Relaxed structures: Pbca ZnSb(010) on I-42d CuInS2(101)

2 cells of ZnSb(010) on 3 of CuInS2(101), with [10-1] along [1-3-1]; the film is strained by +1.8% and +0.0% in the plane and −0.5% along its normal. The learned potential PET-MAD placed the film on the substrate, for up to three pairs of terminations. DFT then relaxed up to 6 Å on each side of the interface, with the rest of the substrate held and the rest of the film rigid, and the same atoms of each slab alone.

The interface (30 Cu, 30 In, 60 S, 48 Sb and 48 Zn atoms), relaxed in r2SCAN+rVV10:
216
Lattice="8.2456 6.1944 0 -8.2456 6.1944 0 0 0 60.48" pbc="T T F"
S 1.465 2.058 7.087
S -1.284 8.253 7.087
S 4.213 8.253 7.087
Cu -0.006 0.662 7.724
Cu -2.754 6.857 7.724
Cu 2.743 6.857 7.724
Cu 0.31 3.42 8.375
Cu -2.439 9.614 8.375
Cu 3.059 9.614 8.375
S -4.255 5.568 8.555
S 1.242 5.568 8.555
S 6.739 5.568 8.555
In -5.601 7.635 9.135
In -0.104 7.635 9.135
In 5.393 7.635 9.135
S -1.273 3.237 9.919
S 4.224 3.237 9.919
S 1.476 9.432 9.919
In -2.747 5.154 10.504
In 2.75 5.154 10.504
In 0.001 11.348 10.504
S -6.851 7.053 11.243
S -1.354 7.053 11.243
S 4.143 7.053 11.243
Cu 0.013 2.629 11.726
Cu -2.736 8.823 11.726
Cu 2.762 8.823 11.726
S -4.282 4.486 12.337
S 1.215 4.486 12.337
S -1.534 10.68 12.337
Cu -5.497 6.339 12.953
Cu 0 6.339 12.953
Cu 5.497 6.339 12.953
S -1.374 1.927 13.426
S -4.123 8.122 13.426
S 1.374 8.122 13.426
In -2.748 3.852 14.185
In 2.748 3.852 14.185
In 0 10.046 14.185
S -6.712 5.705 14.8
S -1.215 5.705 14.8
S 4.282 5.705 14.8
In 0 1.364 15.416
In -2.748 7.559 15.416
In 2.748 7.559 15.416
S -4.123 3.289 16.175
S 1.374 3.289 16.175
S -1.374 9.483 16.175
Cu -5.497 5.071 16.648
Cu 0 5.071 16.648
Cu 5.497 5.071 16.648
S -4.282 6.925 17.264
S 1.215 6.925 17.264
S 6.712 6.925 17.264
Cu -2.748 2.584 17.879
Cu 2.748 2.584 17.879
Cu 0 8.778 17.879
S -1.374 4.367 18.352
S 4.123 4.367 18.352
S 1.374 10.561 18.352
In 0 0.097 19.111
In -2.748 6.291 19.111
In 2.749 6.291 19.111
S 1.534 1.95 19.727
S -1.215 8.144 19.727
S 4.282 8.144 19.727
In 0 3.803 20.343
In -2.748 9.998 20.343
In 2.748 9.998 20.343
S -4.123 5.728 21.101
S 1.374 5.728 21.101
S 6.871 5.728 21.101
Cu -5.497 7.51 21.574
Cu 0 7.51 21.574
Cu 5.497 7.51 21.574
S -1.534 3.17 22.19
S 3.963 3.17 22.19
S 1.215 9.364 22.19
Cu -2.748 5.023 22.806
Cu 2.748 5.023 22.806
Cu 0 11.217 22.806
S -6.871 6.806 23.278
S -1.374 6.806 23.278
S 4.123 6.806 23.278
In 0 2.536 24.037
In -2.748 8.73 24.037
In 2.748 8.73 24.037
S -3.963 4.389 24.653
S 1.534 4.389 24.653
S -1.215 10.584 24.653
In -5.497 6.243 25.269
In 0 6.243 25.269
In 5.497 6.243 25.269
S -1.392 1.98 26.024
S -4.133 8.163 25.992
S 1.388 8.161 26.043
Cu 2.87 3.834 26.439
Cu -0.029 9.91 26.51
Cu -2.798 3.745 26.575
S -6.991 5.522 27.118
S -1.551 5.629 27.092
S 3.973 5.695 27.16
Cu 0.075 1.229 27.624
Cu -2.893 7.393 27.775
Cu 2.698 7.531 27.829
S 1.43 3.043 28.031
S -1.525 9.228 28.11
S 4.188 9.216 28.386
In 0.23 5.051 28.741
In 5.587 5.054 28.956
In -5.528 4.917 29.072
S 7.183 6.887 29.525
S -4.099 6.843 29.605
S 1.421 6.992 29.66
In 2.418 2.349 30.221
In -0.627 8.294 30.23
In -2.599 2.562 30.396
S 3.793 4.56 30.631
S -1.163 4.581 30.689
S 0.834 10.424 30.732
Zn -0.059 0.049 31.707
Zn 1.494 2.328 32.612
Sb -4.317 4.506 32.598
Zn -0.287 5.446 32.653
Sb -2.043 7.557 32.679
Zn 1.628 9.449 32.732
Sb 5.909 7.52 32.956
Sb 3.79 4.317 33.112
Sb -6.305 6.135 33.909
Sb 1.898 6.253 33.895
Sb -0.488 3.09 34.147
Zn -4.454 8.029 34.097
Zn 3.595 8.371 34.079
Zn 6.11 5.12 34.184
Sb -0.471 9.299 34.204
Zn -2.387 5.1 34.266
Zn 1.738 5.123 36.331
Zn -6.496 5.1 36.404
Zn -0.275 1.953 36.512
Sb 3.704 3.094 36.547
Zn -0.261 8.114 36.507
Sb -2.232 6.218 36.63
Sb 6.025 6.209 36.613
Sb 3.671 9.304 36.571
Sb -0.421 4.442 37.849
Sb -0.421 10.636 37.849
Sb -6.327 7.54 37.868
Sb 1.919 7.54 37.868
Zn -2.373 2.48 38.005
Zn -4.393 5.548 38.023
Zn 3.852 5.548 38.023
Zn -2.373 8.675 38.005
Zn 1.75 2.481 40.271
Zn -0.27 5.552 40.256
Zn 1.75 8.676 40.271
Zn -0.27 11.746 40.256
Sb -4.544 4.441 40.433
Sb 3.701 4.441 40.433
Sb -2.2 7.544 40.408
Sb 6.045 7.544 40.408
Sb -0.448 3.12 41.693
Sb -6.349 6.226 41.679
Sb 1.897 6.226 41.679
Sb -0.448 9.315 41.693
Zn -2.377 5.115 41.849
Zn 5.869 5.115 41.849
Zn -4.397 8.188 41.836
Zn 3.849 8.188 41.836
Zn -0.274 1.993 44.097
Zn -6.502 5.11 44.083
Zn 1.744 5.11 44.083
Zn -0.274 8.188 44.097
Sb 3.67 3.119 44.242
Sb 3.67 9.314 44.242
Sb -2.228 6.226 44.256
Sb 6.018 6.226 44.256
Sb -0.421 4.442 45.505
Sb -6.327 7.54 45.525
Sb 1.919 7.54 45.525
Sb -0.421 10.636 45.505
Zn -2.373 2.48 45.661
Zn -4.393 5.548 45.679
Zn 3.852 5.548 45.679
Zn -2.373 8.675 45.661
Zn 1.75 2.481 47.927
Zn -0.27 5.552 47.912
Zn 1.75 8.676 47.927
Zn -0.27 11.746 47.912
Sb -4.544 4.441 48.089
Sb 3.701 4.441 48.089
Sb -2.2 7.544 48.064
Sb 6.045 7.544 48.064
Sb -0.423 3.136 49.321
Sb -6.344 6.233 49.312
Sb 1.901 6.233 49.312
Sb -0.423 9.33 49.321
Zn -2.349 5.125 49.509
Zn 5.896 5.125 49.509
Zn -4.401 8.199 49.501
Zn 3.845 8.199 49.501
Zn 0.062 2.115 51.732
Zn -6.822 5.234 51.727
Zn 1.424 5.234 51.727
Zn 0.062 8.31 51.732
Sb 3.497 3.179 51.879
Sb -2.003 6.277 51.888
Sb 6.243 6.277 51.888
Sb 3.497 9.373 51.879
Zn -2.262 2.787 52.487
Zn -4.487 5.87 52.496
Zn 3.759 5.87 52.496
Zn -2.262 8.981 52.487
Sb -0.449 4.466 53.438
Sb -6.296 7.566 53.438
Sb 1.95 7.566 53.438
Sb -0.449 10.66 53.438

The strained slab of Pbca ZnSb(010) alone (48 Sb and 48 Zn atoms), relaxed in r2SCAN+rVV10:
96
Lattice="8.2456 6.1944 0 -8.2456 6.1944 0 0 0 34.56" pbc="T T F"
Sb -4.595 4.443 6.778
Sb 3.651 4.444 6.778
Sb -2.159 7.539 6.78
Sb 6.086 7.539 6.781
Zn 1.853 2.727 7.709
Zn -0.369 5.817 7.713
Zn 1.852 8.922 7.709
Zn -0.369 12.011 7.713
Sb -6.139 6.239 8.345
Sb 2.106 6.239 8.346
Sb -0.619 3.136 8.356
Sb -0.62 9.331 8.356
Zn -2.725 5.218 8.483
Zn 5.521 5.218 8.483
Zn -4.037 8.318 8.473
Zn 4.208 8.316 8.474
Zn -0.285 1.976 10.747
Zn -6.472 5.092 10.736
Zn 1.774 5.092 10.737
Zn -0.285 8.171 10.747
Sb 3.7 3.09 10.913
Sb -2.23 6.189 10.922
Sb 6.015 6.189 10.922
Sb 3.7 9.284 10.912
Sb -0.424 4.422 12.163
Sb -6.33 7.52 12.183
Sb 1.916 7.52 12.183
Sb -0.424 10.617 12.163
Zn -2.376 2.46 12.32
Zn -4.396 5.528 12.337
Zn 3.849 5.528 12.337
Zn -2.376 8.655 12.32
Zn 1.747 2.461 14.585
Zn -0.273 5.532 14.57
Zn 1.747 8.656 14.585
Zn -0.273 11.726 14.57
Sb -4.547 4.421 14.747
Sb 3.698 4.421 14.747
Sb -2.204 7.524 14.723
Sb 6.042 7.524 14.723
Sb -0.451 3.1 16.007
Sb -6.352 6.206 15.994
Sb 1.894 6.206 15.994
Sb -0.451 9.295 16.007
Zn -2.38 5.095 16.164
Zn 5.866 5.095 16.164
Zn -4.4 8.168 16.15
Zn 3.846 8.168 16.15
Zn -0.277 1.973 18.412
Zn -6.505 5.09 18.397
Zn 1.74 5.09 18.397
Zn -0.277 8.168 18.412
Sb 3.667 3.099 18.556
Sb -2.231 6.206 18.57
Sb 6.015 6.206 18.57
Sb 3.667 9.294 18.556
Sb -0.424 4.422 19.819
Sb -6.33 7.52 19.839
Sb 1.916 7.52 19.839
Sb -0.424 10.617 19.819
Zn -2.376 2.46 19.976
Zn -4.396 5.528 19.994
Zn 3.849 5.528 19.994
Zn -2.376 8.655 19.976
Zn 1.747 2.461 22.241
Zn -0.273 5.532 22.226
Zn 1.747 8.656 22.241
Zn -0.273 11.726 22.226
Sb -4.547 4.421 22.403
Sb 3.698 4.421 22.403
Sb -2.204 7.524 22.379
Sb 6.042 7.524 22.379
Sb -0.426 3.116 23.636
Sb -6.347 6.213 23.627
Sb 1.898 6.213 23.627
Sb -0.426 9.31 23.636
Zn -2.352 5.105 23.823
Zn 5.893 5.105 23.823
Zn -4.404 8.179 23.816
Zn 3.841 8.179 23.816
Zn 0.059 2.095 26.046
Zn -6.825 5.214 26.042
Zn 1.421 5.214 26.042
Zn 0.059 8.29 26.046
Sb 3.494 3.159 26.194
Sb -2.006 6.257 26.202
Sb 6.24 6.257 26.202
Sb 3.494 9.353 26.194
Zn -2.265 2.767 26.801
Zn -4.49 5.851 26.811
Zn 3.756 5.851 26.811
Zn -2.265 8.961 26.801
Sb -0.452 4.446 27.753
Sb -6.299 7.546 27.752
Sb 1.947 7.546 27.752
Sb -0.452 10.64 27.753

The interface (30 Cu, 30 In, 60 S, 48 Sb and 48 Zn atoms), relaxed in r2SCAN+rVV10:
216
Lattice="8.2456 6.1944 0 -8.2456 6.1944 0 0 0 60.48" pbc="T T F"
S -4.144 5.666 7.061
S 1.353 5.666 7.061
S 6.85 5.666 7.061
S -1.138 3.288 8.262
S 4.359 3.288 8.262
In -5.107 7.411 8.346
In 0.39 7.411 8.346
In 5.887 7.411 8.346
S 1.611 9.483 8.262
In -2.731 5.019 8.926
In 2.766 5.019 8.926
In 0.017 11.214 8.926
S -6.98 7.021 9.843
S -1.483 7.021 9.843
S 4.014 7.021 9.843
Cu -0.102 2.672 10.201
Cu -2.851 8.867 10.201
Cu 2.646 8.867 10.201
S -4.26 4.461 10.845
S 1.237 4.461 10.845
S -1.512 10.655 10.845
Cu -5.479 6.309 11.448
Cu 0.018 6.309 11.448
Cu 5.515 6.309 11.448
S -1.388 1.922 11.957
S -4.137 8.117 11.957
S 1.36 8.117 11.957
In -2.748 3.852 12.705
In 2.748 3.852 12.705
In 0 10.046 12.705
S -6.712 5.705 13.321
S -1.215 5.705 13.321
S 4.282 5.705 13.321
In 0 1.364 13.937
In -2.748 7.559 13.937
In 2.748 7.559 13.937
S -4.123 3.289 14.696
S 1.374 3.289 14.696
S -1.374 9.483 14.696
Cu -5.497 5.071 15.168
Cu 0 5.071 15.168
Cu 5.497 5.071 15.168
S -4.282 6.925 15.784
S 1.215 6.925 15.784
S 6.712 6.925 15.784
Cu -2.748 2.584 16.4
Cu 2.748 2.584 16.4
Cu 0 8.778 16.4
S -1.374 4.367 16.873
S 4.123 4.367 16.873
S 1.374 10.561 16.873
In 0 0.097 17.631
In -2.748 6.291 17.631
In 2.749 6.291 17.631
S 1.534 1.95 18.247
S -1.215 8.144 18.247
S 4.282 8.144 18.247
In 0 3.803 18.863
In -2.748 9.998 18.863
In 2.748 9.998 18.863
S -4.123 5.728 19.622
S 1.374 5.728 19.622
S 6.871 5.728 19.622
Cu -5.497 7.51 20.095
Cu 0 7.51 20.095
Cu 5.497 7.51 20.095
S -1.534 3.17 20.71
S 3.963 3.17 20.71
S 1.215 9.364 20.71
Cu -2.748 5.023 21.326
Cu 2.748 5.023 21.326
Cu 0 11.217 21.326
S -6.871 6.806 21.799
S -1.374 6.806 21.799
S 4.123 6.806 21.799
In 0 2.536 22.558
In -2.748 8.73 22.558
In 2.748 8.73 22.558
S -3.963 4.389 23.174
S 1.534 4.389 23.174
S -1.215 10.584 23.174
In -5.497 6.243 23.789
In 0 6.243 23.789
In 5.497 6.243 23.789
S -1.374 1.972 24.548
S -4.123 8.167 24.548
S 1.374 8.167 24.548
Cu -2.748 3.755 25.021
Cu 2.748 3.755 25.021
Cu 0 9.95 25.021
S -7.031 5.609 25.637
S -1.534 5.609 25.637
S 3.963 5.609 25.637
Cu -0.005 1.257 26.248
Cu -2.723 7.482 26.245
Cu 2.757 7.486 26.268
S 1.398 3.019 26.708
S -1.341 9.247 26.753
S 4.142 9.248 26.758
In 5.615 5.039 27.383
In -0.001 4.93 27.455
In -5.537 4.952 27.548
S 1.351 6.926 28.013
S -3.837 6.726 28.127
S 7.04 6.927 28.152
In 2.957 2.482 28.557
In -2.849 2.492 28.85
In -0.082 8.79 28.903
S 4.064 4.582 29.263
Cu 2.965 6.502 29.433
S -1.3 4.371 29.51
Cu 0.389 0.391 29.651
S 1.351 10.728 29.682
Cu -2.735 6.109 30.064
S 1.793 1.837 30.632
S 3.752 8.171 30.639
Cu -0.074 2.979 30.708
S -1.711 8.056 30.686
Cu -2.874 9.929 30.848
Cu 2.717 10.082 31.41
Sb -3.499 5.338 32.459
Zn -5.544 7.093 32.612
Sb -1.288 2 32.701
Zn 3.033 7.144 32.7
Zn 0.731 10.369 32.8
Sb 4.864 5.188 32.857
Zn 0.771 3.793 33.022
Sb -1.107 8.451 33.175
Sb 0.738 6.441 33.9
Sb 3.106 3.397 34.135
Zn -1.471 4.49 34.099
Sb -7.673 6.586 34.106
Sb 3.058 9.615 34.065
Zn -3.434 7.463 34.168
Zn 4.982 7.726 34.378
Zn -1.41 11.014 34.514
Zn 0.9 7.581 36.368
Zn 0.814 1.519 36.508
Zn -5.402 4.598 36.495
Zn 2.843 4.569 36.507
Sb -1.131 3.486 36.595
Sb -3.447 6.527 36.642
Sb 4.81 6.529 36.688
Sb -1.088 9.591 36.688
Sb 0.666 5.205 37.928
Sb -5.239 8.303 37.908
Sb 3.007 8.303 37.908
Sb 0.666 11.399 37.928
Zn -1.267 1.003 38.083
Zn -3.287 4.07 38.065
Zn 4.958 4.07 38.065
Zn -1.267 7.197 38.083
Zn 0.836 4.069 40.33
Zn -5.39 7.193 40.315
Zn 2.856 7.193 40.315
Zn 0.835 10.264 40.33
Sb -1.116 2.11 40.492
Sb -3.46 5.2 40.468
Sb 4.786 5.2 40.468
Sb -1.116 8.304 40.492
Sb -7.557 6.519 41.739
Sb 0.688 6.519 41.739
Sb 3.034 3.43 41.752
Sb 3.034 9.624 41.752
Zn -1.263 4.557 41.895
Zn -3.283 7.63 41.909
Zn 4.962 7.63 41.909
Zn -1.263 10.751 41.895
Zn 0.842 1.44 44.142
Zn 0.842 7.635 44.142
Zn -5.386 4.557 44.157
Zn 2.859 4.557 44.157
Sb -1.085 3.431 44.301
Sb -3.432 6.519 44.315
Sb 4.813 6.519 44.315
Sb -1.085 9.626 44.301
Sb 0.666 5.205 45.584
Sb -5.239 8.303 45.564
Sb 3.007 8.303 45.564
Sb 0.666 11.399 45.584
Zn -1.267 1.003 45.739
Zn -3.287 4.07 45.721
Zn 4.958 4.07 45.721
Zn -1.267 7.197 45.739
Zn 0.836 4.069 47.986
Zn -5.39 7.193 47.971
Zn 2.856 7.193 47.971
Zn 0.835 10.264 47.986
Sb -1.116 2.11 48.148
Sb -3.46 5.2 48.124
Sb 4.786 5.2 48.124
Sb -1.116 8.304 48.148
Sb 3.008 3.415 49.381
Sb -7.561 6.512 49.372
Sb 0.684 6.512 49.372
Sb 3.008 9.609 49.381
Zn -1.259 4.546 49.561
Zn -3.311 7.62 49.569
Zn 4.935 7.62 49.569
Zn -1.259 10.74 49.561
Zn 1.162 1.316 51.787
Zn -5.722 4.435 51.791
Zn 2.523 4.435 51.791
Zn 1.162 7.511 51.787
Sb -0.912 3.372 51.939
Sb -3.657 6.468 51.947
Sb 4.588 6.468 51.947
Sb -0.912 9.566 51.939
Zn -3.398 3.763 52.546
Zn 4.847 3.763 52.546
Zn -1.173 6.874 52.556
Zn 7.072 6.874 52.556
Sb 0.636 5.179 53.497
Sb -5.212 8.279 53.498
Sb 3.034 8.279 53.498
Sb 0.636 11.373 53.497
